Relaxed structures: GaAs0.0625Sb0.9375/In0.125Al0.875As on Al0.375Ga0.625As0.5625Sb0.4375(110)

Each layer is strained to the substrate's lattice, and an alloy is one quasirandom cell.

Bulk In0.125Al0.875As, strained in its (110) plane (14 Al, 16 As and 2 In atoms), relaxed in r2SCAN+rVV10:
32
Lattice="8.2929 0 0 0 11.728 0 0 0 7.97" pbc="T T T"
As 6.218 4.416 0.996
Al 4.159 5.872 1.01
Al 8.279 5.875 1.009
As 2.174 10.19 0.997
As 6.118 10.166 1.006
Al 4.162 11.689 1.015
In 8.279 11.673 1.018
As 2.074 4.5 1.086
As 4.145 1.484 2.989
Al 6.208 2.943 3.001
Al 2.087 2.952 3.002
As 4.158 7.342 3.003
As 8.283 7.366 2.989
Al 2.089 8.763 3.007
Al 6.205 8.755 3.006
As 0.005 1.569 3.079
As 2.08 4.519 4.891
As 6.207 4.434 4.982
Al 4.158 5.867 4.97
Al 8.278 5.878 4.969
As 2.071 10.279 4.98
As 6.222 10.256 4.966
Al 4.162 11.693 4.964
Al 8.277 11.702 4.96
As 8.191 1.478 6.884
As 4.249 1.393 6.976
In 2.091 2.925 6.963
Al 6.204 2.94 6.962
As 4.147 7.323 6.961
As 8.292 7.346 6.973
Al 2.088 8.761 6.955
Al 6.204 8.757 6.953

A superlattice of the two layers (28 Al, 34 As, 32 Ga, 4 In and 30 Sb atoms), relaxed in r2SCAN:
128
Lattice="8.2929 0 0 0 11.728 0 0 0 33.5492" pbc="T T T"
Ga 4.169 0.071 1.029
Ga 8.271 5.994 1.016
Sb 6.239 4.372 1.069
Ga 4.166 5.953 1.061
Sb 6.24 10.249 1.113
Sb 2.056 10.293 1.078
Ga 8.274 0.142 1.184
Sb 2.05 4.452 1.194
Sb 4.147 1.489 3.245
As 8.289 1.498 3.276
Ga 1.978 2.941 3.333
Ga 6.313 2.95 3.286
Sb 4.151 7.351 3.282
Sb 8.287 7.361 3.266
Ga 2.078 8.893 3.286
Ga 6.214 8.891 3.333
Ga 0.002 0.164 5.378
Ga 4.142 0.099 5.471
Sb 2.055 4.39 5.516
Sb 6.238 4.394 5.481
Ga 4.144 5.914 5.468
Ga 0.002 5.951 5.476
Sb 2.056 10.315 5.477
Sb 6.235 10.329 5.501
Sb 0.001 1.475 7.683
Sb 4.145 1.495 7.692
Ga 2.062 3.014 7.729
Ga 6.231 3.015 7.704
Sb -0.001 7.357 7.687
Sb 4.146 7.358 7.682
Ga 2.06 8.909 7.7
Ga 6.232 8.909 7.709
Ga 4.147 0.086 9.901
Sb 2.055 4.403 9.937
Sb 6.237 4.398 9.926
Ga 4.148 5.926 9.899
Ga 8.292 5.957 9.902
Sb 2.056 10.31 9.927
Sb 6.236 10.31 9.932
Ga -0.001 0.152 9.975
As -0.001 1.495 12.057
Sb 4.146 1.491 12.108
Ga 1.976 2.932 12.117
Ga 6.315 2.933 12.117
Sb -0.001 7.36 12.112
Sb 4.147 7.362 12.08
Ga 2.074 8.892 12.129
Ga 6.219 8.891 12.13
Ga -0.001 0.17 14.14
Ga 4.148 5.911 14.241
Ga 4.147 0.098 14.32
Sb 2.057 4.394 14.306
Sb 6.235 4.389 14.317
Ga 8.292 5.959 14.32
Sb 2.054 10.312 14.335
Sb 6.239 10.312 14.329
Sb -0.001 1.54 16.382
Sb 4.148 7.285 16.475
Sb 4.146 1.469 16.556
Ga 2.088 3.057 16.564
Ga 6.205 3.058 16.589
Sb 8.292 7.326 16.553
Ga 2.087 8.875 16.559
Ga 6.206 8.877 16.551
As 2.075 4.382 18.632
As 6.118 10.167 18.636
In 0.002 11.629 18.626
As 6.218 4.385 18.669
Al 0.002 5.761 18.7
Al 4.145 5.768 18.674
As 2.174 10.158 18.651
Al 4.144 11.632 18.703
As 4.145 1.439 20.646
Al 2.085 2.88 20.593
Al 6.208 2.876 20.633
As 4.152 7.289 20.623
As 8.288 7.313 20.621
Al 2.087 8.698 20.626
Al 6.206 8.694 20.597
As 0.002 1.515 20.702
As 2.079 4.471 22.472
As 6.209 4.386 22.599
Al 4.159 5.818 22.591
Al 8.278 5.828 22.594
As 2.071 10.225 22.593
As 6.221 10.193 22.567
Al 4.164 11.631 22.595
Al 8.275 11.642 22.581
As 8.19 1.419 24.513
As 4.25 1.342 24.594
In 2.09 2.873 24.551
Al 6.205 2.887 24.574
As 0 7.297 24.592
As 4.146 7.272 24.584
Al 2.087 8.71 24.567
Al 6.205 8.704 24.561
As 6.22 4.364 26.573
Al 4.159 5.816 26.599
Al 8.281 5.821 26.589
As 2.175 10.143 26.574
As 6.119 10.117 26.581
Al 4.163 11.64 26.6
In 8.28 11.631 26.64
As 2.073 4.442 26.655
As 4.145 1.439 28.568
Al 2.089 2.907 28.584
Al 6.206 2.896 28.577
As 4.157 7.283 28.596
As 8.285 7.313 28.562
Al 2.091 8.705 28.571
Al 6.205 8.696 28.571
As 0.003 1.524 28.723
As 6.214 4.39 30.548
As 2.081 4.473 30.473
Al 8.281 5.816 30.534
As 2.075 10.233 30.524
As 6.22 10.21 30.514
Al 4.161 11.629 30.526
Al 4.16 5.821 30.581
Al 8.28 11.63 30.602
As 4.246 1.366 32.495
In 2.068 2.827 32.504
Al 6.228 2.825 32.462
As 0 7.326 32.492
As 4.147 7.329 32.548
Al 2.066 8.716 32.478
Al 6.227 8.712 32.483
As 8.195 1.354 32.59
